Relaxed point defects in CuAgP2S2 (P21/m)

Each is one defect in a periodic cell, named by the atoms that it adds and removes. Nearby atoms may have rearranged, and its site needn't be the most stable one. Unless it was free, the lattice is the bulk crystal's, which may come from another functional.

One Ag vacancy (Ag11Cu12P24S24, charge -1), loosely relaxed in r2SCAN:
71
Lattice="-0.0944 0 -11.1119 -11.527 0 -0.1559 -0.0472 10.6695 -5.5559" pbc="T T T"
S -7.879 8.016 -15.297
P -11.537 7.993 -14.795
Ag -4.085 8.082 -14.5
Ag -7.674 6.214 -13.428
Ag -7.652 9.807 -13.432
P -0.231 9.803 -13.158
P -0.238 6.237 -13.15
S -3.893 9.859 -12.713
S -3.889 6.238 -12.642
S -9.936 2.678 -12.274
S -9.933 6.233 -12.267
S -9.923 9.78 -12.283
P -5.819 2.622 -11.883
P -5.833 6.215 -11.908
P -5.789 9.789 -11.942
Cu -1.87 9.793 -11.65
Cu -1.829 2.605 -11.558
Cu -1.837 6.227 -11.614
Cu -9.885 0.879 -10.792
Cu -9.88 4.442 -10.764
Cu -9.887 8.007 -10.77
P -5.878 4.438 -10.463
P -5.876 8.017 -10.472
P -5.798 0.901 -10.352
S -1.782 4.44 -10.12
S -1.797 8.01 -10.13
S -1.875 0.882 -10.002
S -7.814 0.901 -9.771
S -7.828 4.456 -9.737
S -7.827 8.018 -9.745
P -11.519 0.879 -9.27
P -11.485 4.431 -9.232
P -11.498 7.999 -9.237
Ag -4.039 4.389 -8.943
Ag -4.046 8.022 -8.944
Ag -7.617 2.623 -7.871
Ag -7.625 6.216 -7.868
Ag -7.601 9.784 -7.863
P -0.188 2.672 -7.595
P -0.19 6.239 -7.594
P -0.202 9.806 -7.585
S -3.859 2.557 -7.176
S -3.838 6.191 -7.09
S -3.83 9.769 -7.07
S -9.881 2.683 -6.716
S -9.886 6.23 -6.711
S -9.883 9.785 -6.728
P -5.749 2.648 -6.39
P -5.781 6.224 -6.353
P -5.774 9.82 -6.322
Cu -1.845 2.689 -6.103
Cu -1.789 6.226 -6.058
Cu -1.782 9.866 -6.013
Cu -9.84 0.879 -5.24
Cu -9.837 4.44 -5.203
Cu -9.838 8.003 -5.221
P -5.832 0.899 -4.916
P -5.823 4.448 -4.919
P -5.831 8.028 -4.903
S -1.742 0.892 -4.578
S -1.749 4.433 -4.567
S -1.738 8.002 -4.574
S -7.785 0.901 -4.193
S -7.773 4.449 -4.189
P -11.441 0.878 -3.692
P -11.448 4.424 -3.677
Ag -3.992 0.894 -3.393
Ag -3.995 4.455 -3.388
Ag -7.564 2.646 -2.302
P -0.159 2.668 -2.025
S -3.78 2.663 -1.518

One Cu vacancy (Ag12Cu11P24S24, charge -1), loosely relaxed in r2SCAN:
71
Lattice="-0.0944 0 -11.1119 -11.527 0 -0.1559 -0.0472 10.6695 -5.5559" pbc="T T T"
S -7.879 8.017 -15.288
P -11.527 8.007 -14.781
Ag -4.087 8.021 -14.513
Ag -7.68 9.902 -13.477
Ag -7.681 6.215 -13.427
P -0.231 6.236 -13.154
P -0.244 9.805 -13.119
S -3.893 6.212 -12.643
S -3.884 9.771 -12.629
S -9.958 2.614 -12.256
S -9.932 6.2 -12.262
S -9.925 9.774 -12.256
P -5.805 2.648 -11.911
P -5.839 6.213 -11.912
P -5.844 9.783 -11.928
Cu -1.813 2.676 -11.6
Cu -1.835 6.22 -11.624
Cu -1.837 9.789 -11.573
Cu -9.889 4.376 -10.787
Cu -9.89 7.978 -10.779
P -5.892 4.45 -10.458
P -5.906 8.019 -10.469
P -5.855 0.894 -10.447
S -1.684 0.887 -10.102
S -1.784 4.44 -10.105
S -1.793 7.98 -10.115
S -7.827 0.9 -9.893
S -7.836 4.451 -9.729
S -7.846 8.03 -9.729
P -11.385 0.875 -9.185
P -11.475 4.408 -9.23
P -11.486 7.987 -9.238
Ag -3.958 0.894 -8.98
Ag -4.041 4.451 -8.953
Ag -4.053 8.026 -8.966
Ag -7.627 2.52 -7.919
Ag -7.637 6.214 -7.871
Ag -7.675 9.785 -7.806
P -0.188 2.66 -7.568
P -0.18 6.233 -7.599
P -0.155 9.788 -7.577
S -3.834 2.654 -7.079
S -3.843 6.218 -7.086
S -3.812 9.761 -7.079
S -9.87 2.681 -6.702
S -9.886 6.253 -6.7
S -9.918 9.856 -6.672
P -5.792 2.649 -6.373
P -5.79 6.219 -6.359
P -5.764 9.784 -6.358
Cu -1.782 6.229 -6.067
Cu -1.787 2.695 -6.029
Cu -1.763 9.791 -6.033
Cu -9.839 0.88 -5.218
Cu -9.836 4.452 -5.214
Cu -9.844 8.056 -5.23
P -5.851 0.897 -4.904
P -5.858 4.444 -4.917
P -5.841 8.011 -4.907
S -1.737 7.991 -4.553
S -1.745 0.896 -4.549
S -1.749 4.464 -4.548
S -7.791 0.9 -4.171
S -7.795 4.441 -4.171
P -11.438 0.877 -3.672
P -11.435 4.439 -3.683
Ag -4.005 0.896 -3.392
Ag -4.013 4.447 -3.406
Ag -7.612 2.649 -2.256
P -0.111 2.686 -2.029
S -3.764 2.668 -1.53

One P vacancy (Ag12Cu12P23S24, charge +1), loosely relaxed in r2SCAN:
71
Lattice="-0.0944 0 -11.1119 -11.527 0 -0.1559 -0.0472 10.6695 -5.5559" pbc="T T T"
S -7.904 8.021 -15.3
P -11.583 8.003 -14.723
Ag -4.095 8.012 -14.514
Ag -7.706 6.23 -13.435
Ag -7.739 9.781 -13.424
P -0.297 6.176 -13.116
P -0.358 9.682 -13.123
S -3.92 9.788 -12.669
S -3.919 6.208 -12.647
S -9.936 2.777 -12.304
S -9.974 6.231 -12.271
S -10.045 9.748 -12.301
P -5.762 2.647 -11.895
P -5.864 6.231 -11.912
P -5.855 9.793 -11.936
Cu -1.902 6.136 -11.568
Cu -9.169 0.877 -11.492
Cu -1.93 9.713 -11.526
Cu -1.811 2.388 -11.394
Cu -9.872 7.977 -10.788
Cu -9.897 4.485 -10.739
P -5.893 4.467 -10.456
P -5.904 8.029 -10.464
P -5.786 0.904 -10.414
S -1.792 4.36 -10.13
S -1.815 7.933 -10.121
S -7.765 0.916 -9.765
S -1.264 0.878 -9.818
S -7.848 4.459 -9.737
S -7.846 8.051 -9.712
P -11.514 4.445 -9.194
P -11.517 8.028 -9.242
Ag -3.68 0.894 -9.141
Ag -4.042 4.46 -8.951
Ag -4.071 8.046 -8.932
Ag -7.686 2.673 -7.853
Ag -7.668 6.221 -7.871
Ag -7.611 9.883 -7.843
P -0.271 2.756 -7.588
P -0.229 6.244 -7.582
P -0.24 9.81 -7.603
S -3.863 2.634 -7.123
S -3.861 6.225 -7.081
S -3.78 9.781 -7.048
S -9.993 2.71 -6.714
S -9.934 6.213 -6.694
S -9.928 9.668 -6.74
P -5.793 2.655 -6.379
P -5.812 6.229 -6.362
P -5.733 9.811 -6.341
Cu -1.858 2.725 -5.996
Cu -1.821 6.302 -6.012
Cu -1.762 10.042 -5.852
Cu -9.9 0.872 -5.351
Cu -9.819 4.477 -5.198
Cu -9.875 7.965 -5.166
P -5.862 0.9 -4.924
P -5.842 4.452 -4.914
P -5.851 8.013 -4.902
S -1.735 0.889 -4.567
S -1.756 4.494 -4.573
S -1.755 8.079 -4.566
S -7.833 0.903 -4.249
S -7.781 4.425 -4.153
P -11.429 0.877 -3.684
P -11.479 4.405 -3.658
Ag -4.017 0.894 -3.387
Ag -4.012 4.417 -3.378
Ag -7.529 2.546 -2.295
P -0.174 2.623 -2.009
S -3.712 2.654 -1.49

One P vacancy (Ag12Cu12P23S24, charge -1), loosely relaxed in r2SCAN:
71
Lattice="-0.0944 0 -11.1119 -11.527 0 -0.1559 -0.0472 10.6695 -5.5559" pbc="T T T"
S -7.753 8.205 -15.34
P -11.469 7.998 -14.817
Ag -4.01 7.76 -14.46
Ag -7.577 10.028 -13.614
Ag -7.738 6.358 -13.533
P -0.284 6.261 -13.174
P -0.147 9.843 -13.19
S -3.979 5.98 -12.612
S -3.857 9.572 -12.597
S -10.063 2.759 -12.302
S -9.972 6.249 -12.311
S -9.836 9.844 -12.325
S -4.309 2.352 -12.161
P -5.952 6.194 -11.951
P -5.823 9.76 -11.943
P -6.345 2.7 -11.679
Cu -1.952 2.718 -11.58
Cu -1.891 6.218 -11.618
Cu -1.747 9.871 -11.64
Cu -9.872 8.034 -10.852
Cu -9.597 1.048 -10.782
Cu -9.963 4.504 -10.766
P -5.921 7.991 -10.538
P -6.137 4.537 -10.401
S -7.297 1.349 -10.305
S -1.585 0.848 -10.233
S -1.731 8.028 -10.161
S -1.896 4.457 -10.058
S -7.848 8.059 -9.788
S -8.031 4.626 -9.568
P -11.302 0.909 -9.298
P -11.442 7.997 -9.261
P -11.556 4.458 -9.234
Ag -4.051 7.925 -9.068
Ag -4.214 4.538 -8.988
Ag -3.241 0.838 -8.469
Ag -7.597 2.451 -8.061
Ag -7.65 6.417 -7.768
Ag -7.352 9.601 -7.771
P -0.182 2.67 -7.612
P -0.25 6.272 -7.583
P -0.085 9.817 -7.581
S -3.672 9.608 -7.22
S -3.929 2.747 -7.076
S -3.904 6.215 -7.079
S -9.857 2.685 -6.774
S -9.745 9.865 -6.759
S -9.957 6.261 -6.689
P -5.88 2.534 -6.353
P -5.82 6.107 -6.274
P -5.53 9.654 -6.205
Cu -1.802 2.634 -6.068
Cu -1.727 9.711 -6.127
Cu -1.869 6.21 -6.036
Cu -9.932 4.414 -5.253
Cu -9.824 0.919 -5.21
Cu -9.747 8.075 -5.241
P -5.823 0.831 -4.888
P -5.896 4.281 -4.907
P -5.675 7.917 -4.937
S -1.694 8.003 -4.552
S -1.788 0.882 -4.504
S -1.879 4.42 -4.529
S -7.866 4.534 -4.251
S -7.766 0.844 -4.139
P -11.446 0.91 -3.687
P -11.537 4.427 -3.716
Ag -4.085 0.947 -3.217
Ag -4.157 3.982 -3.187
Ag -7.713 2.76 -2.452
P -0.275 2.708 -2.051

One P vacancy (Ag12Cu12P23S24, charge -3), loosely relaxed in r2SCAN:
71
Lattice="-0.0944 0 -11.1119 -11.527 0 -0.1559 -0.0472 10.6695 -5.5559" pbc="T T T"
S -7.753 8.045 -15.363
P -11.457 8.015 -14.765
Ag -4.005 8.007 -14.488
Ag -7.599 6.325 -13.45
Ag -7.609 9.731 -13.414
P -0.192 6.238 -13.129
P -0.279 9.794 -13.109
S -3.915 9.837 -12.695
S -3.816 6.25 -12.59
S -9.863 2.644 -12.272
S -9.873 6.207 -12.269
S -9.984 9.753 -12.21
P -5.701 2.821 -11.871
P -5.785 6.329 -11.896
P -5.811 9.794 -11.897
Cu -1.759 6.215 -11.559
Cu -1.919 9.789 -11.587
Cu -1.828 2.524 -11.55
Cu -9.793 4.407 -10.757
Cu -10.014 0.874 -10.745
Cu -9.866 7.969 -10.746
Ag -6.311 0.883 -10.615
P -5.759 4.539 -10.529
P -5.834 8.066 -10.469
S -1.692 4.398 -10.112
S -1.728 7.988 -10.09
S -2.077 0.881 -9.891
S -7.706 4.406 -9.79
S -7.791 7.963 -9.748
S -8.321 0.908 -9.307
P -11.405 4.41 -9.207
P -11.439 7.992 -9.186
P -0.139 0.875 -9.129
Ag -3.999 7.959 -8.973
Ag -3.97 4.424 -8.949
Ag -7.559 6.128 -7.885
Ag -7.602 2.692 -7.786
Ag -7.472 9.657 -7.826
P -0.226 2.681 -7.559
P -0.159 6.234 -7.567
P -0.143 9.825 -7.528
S -3.702 9.695 -7.151
S -3.875 2.582 -7.142
S -3.789 6.186 -7.066
S -9.839 6.253 -6.707
S -9.806 9.821 -6.725
S -9.947 2.689 -6.637
P -5.763 2.642 -6.323
P -5.741 6.109 -6.327
P -5.625 9.626 -6.29
Cu -1.876 2.698 -6.041
Cu -1.749 6.241 -6.021
Cu -1.772 9.956 -5.997
Cu -9.768 0.87 -5.195
Cu -9.812 4.463 -5.198
Cu -9.755 8.041 -5.208
P -5.698 7.901 -4.958
P -5.794 0.894 -4.895
P -5.782 4.394 -4.894
S -1.647 8.036 -4.561
S -1.698 0.891 -4.532
S -1.687 4.46 -4.531
S -7.745 4.493 -4.188
S -7.73 0.876 -4.116
P -11.38 0.87 -3.662
P -11.39 4.427 -3.638
Ag -3.956 4.545 -3.387
Ag -3.988 0.898 -3.339
Ag -7.439 2.721 -2.301
P -0.099 2.642 -1.974
S -3.672 2.733 -1.596

One P vacancy (Ag12Cu12P23S24, charge -2, atomic moments summing to 0.7 μB), loosely relaxed in r2SCAN:
71
Lattice="-0.0944 0 -11.1119 -11.527 0 -0.1559 -0.0472 10.6695 -5.5559" pbc="T T T"
S -7.75 8.047 -15.346
P -11.462 8.009 -14.766
Ag -3.996 7.999 -14.476
Ag -7.61 6.319 -13.447
Ag -7.62 9.8 -13.435
P -0.193 6.239 -13.127
P -0.265 9.791 -13.115
S -3.908 9.837 -12.697
S -3.816 6.237 -12.589
S -9.875 6.216 -12.266
S -9.889 2.646 -12.247
S -9.958 9.771 -12.233
P -5.737 2.808 -11.884
P -5.786 6.301 -11.907
P -5.806 9.789 -11.911
Cu -1.832 2.539 -11.552
Cu -1.762 6.215 -11.557
Cu -1.906 9.79 -11.592
Cu -9.803 4.433 -10.759
Cu -9.861 7.984 -10.763
Cu -9.993 0.886 -10.732
Ag -6.316 0.844 -10.616
P -5.771 4.525 -10.512
P -5.83 8.045 -10.47
S -1.702 4.402 -10.111
S -1.724 7.993 -10.096
S -2.055 0.872 -9.932
S -7.726 4.444 -9.781
S -7.79 7.973 -9.759
S -8.293 0.995 -9.323
P -11.415 4.418 -9.207
P -11.436 7.999 -9.193
P -0.139 0.871 -9.121
Ag -3.991 7.915 -8.98
Ag -3.976 4.396 -8.942
Ag -7.56 6.166 -7.868
Ag -7.613 2.805 -7.775
Ag -7.476 9.663 -7.834
P -0.225 2.684 -7.562
P -0.15 6.238 -7.567
P -0.129 9.818 -7.532
S -3.687 9.674 -7.168
S -3.876 2.566 -7.142
S -3.794 6.167 -7.061
S -9.838 6.253 -6.695
S -9.796 9.817 -6.714
S -9.95 2.691 -6.633
P -5.761 2.646 -6.323
P -5.74 6.128 -6.314
P -5.607 9.616 -6.326
Cu -1.877 2.693 -6.046
Cu -1.75 6.228 -6.021
Cu -1.76 9.903 -6.002
Cu -9.772 0.869 -5.197
Cu -9.815 4.465 -5.192
Cu -9.75 8.04 -5.199
P -5.791 0.887 -4.888
P -5.776 4.394 -4.869
P -5.69 7.916 -4.939
S -1.652 8.021 -4.562
S -1.696 0.889 -4.54
S -1.691 4.447 -4.535
S -7.744 4.478 -4.177
S -7.729 0.876 -4.121
P -11.385 0.869 -3.662
P -11.397 4.427 -3.635
Ag -3.932 4.51 -3.371
Ag -3.97 0.878 -3.346
Ag -7.491 2.721 -2.296
P -0.109 2.644 -1.984
S -3.708 2.698 -1.563

One interstitial Ag atom (Ag13Cu12P24S24, charge +1), relaxed in r2SCAN:
73
Lattice="-0.0944 0 -11.1119 -11.527 0 -0.1559 -0.0472 10.6695 -5.5559" pbc="T T T"
S -7.903 8.053 -15.306
P -11.514 7.995 -14.797
Ag -4.115 7.933 -14.504
Ag -7.71 6.266 -13.455
Ag -7.665 9.791 -13.427
P -0.224 6.253 -13.166
P -0.211 9.789 -13.141
S -3.893 6.176 -12.658
S -3.863 9.691 -12.527
S -9.919 2.669 -12.266
S -9.932 6.236 -12.276
S -9.909 9.779 -12.266
P -5.859 6.244 -11.971
P -5.81 2.654 -11.938
P -5.851 9.783 -11.889
Cu -1.844 6.315 -11.662
Cu -1.816 2.668 -11.634
Cu -1.768 9.796 -11.564
Cu -9.874 0.869 -10.807
Cu -9.868 4.449 -10.807
Cu -9.89 7.991 -10.786
P -5.913 0.847 -10.511
P -5.92 4.486 -10.524
P -5.919 8.016 -10.474
S -1.701 0.805 -10.157
S -1.696 4.515 -10.163
S -1.79 8.003 -10.09
S -7.834 0.908 -9.755
S -7.84 4.45 -9.759
S -7.856 7.978 -9.742
Ag -3.24 2.683 -9.278
P -11.42 0.857 -9.218
P -11.416 4.451 -9.226
P -11.47 7.981 -9.237
Ag -4.103 0.163 -9.097
Ag -4.166 5.177 -9.063
Ag -4.071 8.09 -8.961
Ag -7.611 2.661 -7.892
Ag -7.611 6.188 -7.871
Ag -7.657 9.74 -7.898
P -0.157 2.683 -7.594
P -0.162 6.233 -7.583
P -0.175 9.777 -7.608
S -3.845 9.819 -7.106
S -3.812 6.326 -6.965
S -3.836 2.676 -6.928
S -9.86 2.678 -6.713
S -9.858 6.221 -6.713
S -9.883 9.771 -6.717
P -5.807 9.737 -6.413
P -5.809 2.652 -6.345
P -5.799 6.195 -6.327
Cu -1.799 9.698 -6.099
Cu -1.709 2.681 -6.014
Cu -1.718 6.214 -6.012
Cu -9.837 0.878 -5.239
Cu -9.828 4.442 -5.213
Cu -9.843 7.982 -5.237
P -5.87 0.904 -4.893
P -5.867 4.423 -4.889
P -5.868 7.989 -4.913
S -1.726 0.895 -4.544
S -1.726 4.436 -4.534
S -1.742 7.99 -4.534
S -7.816 0.893 -4.172
S -7.808 4.466 -4.157
P -11.418 0.872 -3.682
P -11.418 4.442 -3.674
Ag -3.998 0.932 -3.427
Ag -3.996 4.439 -3.424
Ag -7.577 2.65 -2.308
P -0.115 2.678 -2.047
S -3.77 2.662 -1.533

One interstitial Ag atom (Ag13Cu12P24S24, charge -1), loosely relaxed in r2SCAN:
73
Lattice="-0.0944 0 -11.1119 -11.527 0 -0.1559 -0.0472 10.6695 -5.5559" pbc="T T T"
S -7.887 8.016 -15.356
P -11.524 7.99 -14.789
Ag -4.106 7.908 -14.56
Ag -7.747 6.295 -13.465
Ag -7.66 9.799 -13.446
P -0.246 6.232 -13.156
P -0.22 9.815 -13.148
S -3.904 6.269 -12.659
S -3.893 9.745 -12.536
S -9.893 2.679 -12.263
S -9.959 6.241 -12.255
S -9.919 9.811 -12.261
P -5.883 6.56 -12.008
P -5.864 9.935 -11.882
P -5.744 2.73 -11.641
Cu -1.83 2.67 -11.629
Cu -1.85 6.224 -11.616
Cu -1.797 9.844 -11.583
Cu -9.825 0.878 -10.781
Cu -9.825 4.452 -10.763
Cu -9.904 8.029 -10.786
P -5.851 0.524 -10.723
P -5.841 4.825 -10.673
P -5.907 8.195 -10.518
S -1.751 0.897 -10.116
S -1.742 4.426 -10.123
S -1.772 8.004 -10.135
S -7.755 0.791 -9.82
S -7.754 4.517 -9.807
S -7.843 7.982 -9.794
Ag -3.984 0.094 -9.217
P -11.439 0.878 -9.249
Ag -4.939 2.654 -9.24
P -11.442 4.437 -9.237
Ag -3.952 5.209 -9.188
P -11.486 7.991 -9.229
Ag -4.055 8.094 -9.011
Ag -7.553 2.621 -7.998
Ag -7.626 6.167 -7.892
Ag -7.709 9.68 -7.901
P -0.159 2.678 -7.597
P -0.18 6.217 -7.586
P -0.207 9.797 -7.597
S -3.867 9.738 -7.119
S -3.878 2.66 -7.024
S -3.851 6.276 -6.978
S -9.83 2.67 -6.755
S -9.876 6.206 -6.707
S -9.92 9.775 -6.701
P -5.841 9.43 -6.448
P -5.825 2.642 -6.286
P -5.827 6.036 -6.338
Cu -1.771 2.669 -6.069
Cu -1.821 9.795 -6.056
Cu -1.761 6.183 -6.022
Cu -9.822 0.93 -5.197
Cu -9.819 4.391 -5.202
Cu -9.85 7.962 -5.235
P -5.862 7.784 -4.972
P -5.856 4.367 -4.855
P -5.864 0.956 -4.842
S -1.726 8.001 -4.57
S -1.764 0.906 -4.523
S -1.753 4.42 -4.534
S -7.805 0.923 -4.088
S -7.798 4.43 -4.112
P -11.445 0.893 -3.672
P -11.435 4.421 -3.678
Ag -4.041 0.963 -3.315
Ag -4.023 4.437 -3.346
Ag -7.445 2.673 -2.143
P -0.111 2.682 -2.017
S -3.768 2.7 -1.491

One interstitial Ag atom (Ag13Cu12P24S24, charge -3), loosely relaxed in r2SCAN:
73
Lattice="-0.0944 0 -11.1119 -11.527 0 -0.1559 -0.0472 10.6695 -5.5559" pbc="T T T"
S -7.878 8.034 -15.346
P -11.502 7.869 -14.756
Ag -4.124 7.975 -14.505
Ag -7.695 6.325 -13.437
Ag -7.674 9.822 -13.425
P -0.24 6.155 -13.177
P -0.238 9.669 -13.223
S -3.913 6.277 -12.644
S -3.884 9.782 -12.52
S -9.946 6.244 -12.281
S -9.943 9.752 -12.282
S -9.932 2.67 -12.203
P -5.881 6.46 -11.903
P -5.867 9.958 -11.859
P -5.812 2.582 -11.724
Cu -1.851 6.327 -11.644
Cu -1.764 9.8 -11.585
Cu -1.821 2.702 -11.536
Cu -9.845 0.809 -10.752
Cu -9.831 4.512 -10.752
Cu -9.888 8.024 -10.767
P -5.843 4.594 -10.718
P -5.837 0.641 -10.638
P -5.878 8.182 -10.524
S -1.64 0.808 -10.109
S -1.662 4.584 -10.093
S -1.754 8.043 -10.074
S -7.751 0.833 -9.807
S -7.749 4.445 -9.833
S -7.816 7.968 -9.775
Ag -4.017 0.204 -9.17
P -11.444 8.116 -9.179
P -11.353 0.746 -9.102
P -11.36 4.616 -9.13
Ag -4.154 5.099 -9.135
Ag -4.055 8.037 -8.974
Ag -2.888 2.691 -8.871
Ag -7.575 2.656 -7.974
Ag -7.599 6.113 -7.918
Ag -7.667 9.686 -7.892
P -0.169 2.708 -7.798
P -0.169 6.35 -7.643
P -0.2 9.863 -7.612
S -3.852 9.748 -7.117
S -3.832 6.214 -6.98
S -9.859 2.664 -6.816
S -3.856 2.611 -6.685
S -9.863 6.218 -6.736
S -9.9 9.759 -6.724
P -5.819 9.539 -6.402
P -5.871 2.698 -6.299
P -5.826 6.083 -6.319
Cu -1.804 9.709 -6.064
Cu -1.536 2.714 -6.032
Cu -1.715 6.22 -6.044
Cu -9.864 0.921 -5.285
Cu -9.857 4.386 -5.25
Cu -9.851 7.945 -5.227
P -5.843 7.848 -4.961
P -5.912 1.01 -4.855
P -5.907 4.406 -4.835
S -1.713 0.914 -4.531
S -1.744 4.44 -4.501
S -1.731 7.971 -4.523
S -7.861 0.875 -4.137
S -7.852 4.456 -4.101
P -11.408 0.933 -3.656
P -11.421 4.388 -3.655
Ag -4.033 0.98 -3.362
Ag -4.057 4.411 -3.313
Ag -7.517 2.6 -2.21
P -0.132 2.679 -1.996
S -3.774 2.654 -1.45

One interstitial Ag atom (Ag13Cu12P24S24, charge -2, atomic moments summing to 0.4 μB), loosely relaxed in r2SCAN:
73
Lattice="-0.0944 0 -11.1119 -11.527 0 -0.1559 -0.0472 10.6695 -5.5559" pbc="T T T"
S -7.874 8.022 -15.354
P -11.488 7.927 -14.77
Ag -4.116 7.948 -14.51
Ag -7.714 6.327 -13.444
Ag -7.652 9.799 -13.444
P -0.241 6.197 -13.162
P -0.231 9.727 -13.186
S -3.919 6.265 -12.639
S -3.883 9.731 -12.508
S -9.947 6.243 -12.267
S -9.923 9.774 -12.292
S -9.917 2.674 -12.246
P -5.891 6.489 -11.923
P -5.866 9.949 -11.86
P -5.821 2.617 -11.703
Cu -1.833 2.701 -11.581
Cu -1.865 6.309 -11.642
Cu -1.768 9.798 -11.569
Cu -9.813 0.866 -10.762
Cu -9.803 4.473 -10.771
Cu -9.879 8.037 -10.775
P -5.829 0.651 -10.652
P -5.843 4.639 -10.719
P -5.882 8.19 -10.507
S -1.672 0.832 -10.106
S -1.666 4.539 -10.103
S -1.76 8.014 -10.071
S -7.741 0.832 -9.802
S -7.742 4.465 -9.826
S -7.822 7.976 -9.771
P -11.367 0.806 -9.164
P -11.354 4.539 -9.176
P -11.442 8.064 -9.202
Ag -4.086 0.187 -9.11
Ag -4.177 5.184 -9.136
Ag -3.066 2.72 -8.99
Ag -4.059 8.075 -8.957
Ag -7.526 2.653 -8.003
Ag -7.584 6.13 -7.913
Ag -7.672 9.679 -7.884
P -0.151 2.688 -7.688
P -0.165 6.291 -7.621
P -0.204 9.83 -7.597
S -3.855 9.743 -7.092
S -3.82 6.2 -6.964
S -3.858 2.532 -6.752
S -9.828 2.655 -6.794
S -9.853 6.214 -6.738
S -9.903 9.783 -6.712
P -5.829 9.531 -6.389
P -5.857 2.687 -6.298
P -5.817 6.079 -6.313
Cu -1.809 9.714 -6.055
Cu -1.612 2.712 -6.011
Cu -1.709 6.22 -6.022
Cu -9.841 0.901 -5.258
Cu -9.835 4.391 -5.246
Cu -9.841 7.959 -5.247
P -5.833 7.842 -4.958
P -5.897 1.003 -4.846
P -5.883 4.404 -4.84
S -1.728 0.902 -4.515
S -1.739 4.448 -4.495
S -1.723 7.987 -4.516
S -7.844 0.875 -4.129
S -7.83 4.443 -4.109
P -11.411 0.906 -3.665
P -11.408 4.41 -3.665
Ag -4.047 0.961 -3.329
Ag -4.048 4.409 -3.312
Ag -7.49 2.611 -2.216
P -0.129 2.681 -2.012
S -3.788 2.663 -1.447

One interstitial Cu atom (Ag12Cu13P24S24, charge +1), loosely relaxed in r2SCAN:
73
Lattice="-0.0944 0 -11.1119 -11.527 0 -0.1559 -0.0472 10.6695 -5.5559" pbc="T T T"
S -7.871 7.989 -15.32
P -11.52 7.995 -14.801
Ag -4.067 8.049 -14.52
Ag -7.623 6.212 -13.439
Ag -7.695 9.565 -13.34
P -0.237 6.241 -13.175
P -0.238 9.784 -13.14
S -3.837 6.218 -12.686
S -3.869 9.76 -12.615
S -9.988 2.672 -12.319
S -9.909 6.264 -12.335
S -9.939 9.8 -12.25
P -5.796 2.655 -11.879
P -5.769 6.225 -11.942
P -5.815 9.764 -11.898
Cu -1.836 2.672 -11.592
Cu -1.821 6.226 -11.626
Cu -1.822 9.78 -11.585
Cu -9.99 0.796 -10.859
Cu -9.992 4.532 -10.865
Cu -9.882 7.988 -10.791
P -5.793 0.843 -10.47
Cu -8.404 2.673 -10.456
P -5.793 4.499 -10.472
P -5.859 8.009 -10.461
S -1.784 0.879 -10.12
S -1.78 4.444 -10.122
S -1.773 7.98 -10.123
S -7.795 0.702 -9.78
S -7.79 4.646 -9.782
S -7.822 8.03 -9.761
P -11.492 0.862 -9.227
P -11.487 4.447 -9.232
P -11.473 7.984 -9.244
Ag -4.014 7.985 -8.965
Ag -4.002 0.853 -8.922
Ag -3.996 4.486 -8.931
Ag -7.632 2.646 -7.857
Ag -7.574 9.781 -7.888
Ag -7.651 6.416 -7.784
P -0.177 2.68 -7.599
P -0.192 6.241 -7.589
P -0.183 9.784 -7.618
S -3.827 2.656 -7.101
S -3.826 6.219 -7.068
S -3.788 9.762 -7.122
S -9.859 9.743 -6.772
S -9.869 2.672 -6.732
S -9.895 6.203 -6.701
P -5.769 2.657 -6.37
P -5.724 9.761 -6.39
P -5.769 6.218 -6.343
Cu -1.778 2.673 -6.067
Cu -1.765 9.788 -6.061
Cu -1.78 6.235 -6.047
Cu -9.834 0.905 -5.217
Cu -9.833 4.417 -5.208
Cu -9.835 7.986 -5.238
P -5.842 0.903 -4.905
P -5.844 4.438 -4.903
P -5.814 8.003 -4.907
S -1.748 0.885 -4.577
S -1.753 4.441 -4.582
S -1.727 8.007 -4.567
S -7.787 0.922 -4.175
S -7.789 4.431 -4.17
P -11.449 0.882 -3.699
P -11.454 4.428 -3.703
Ag -3.989 0.908 -3.412
Ag -3.991 4.436 -3.41
Ag -7.576 2.652 -2.247
P -0.219 2.68 -2.089
S -3.777 2.65 -1.529
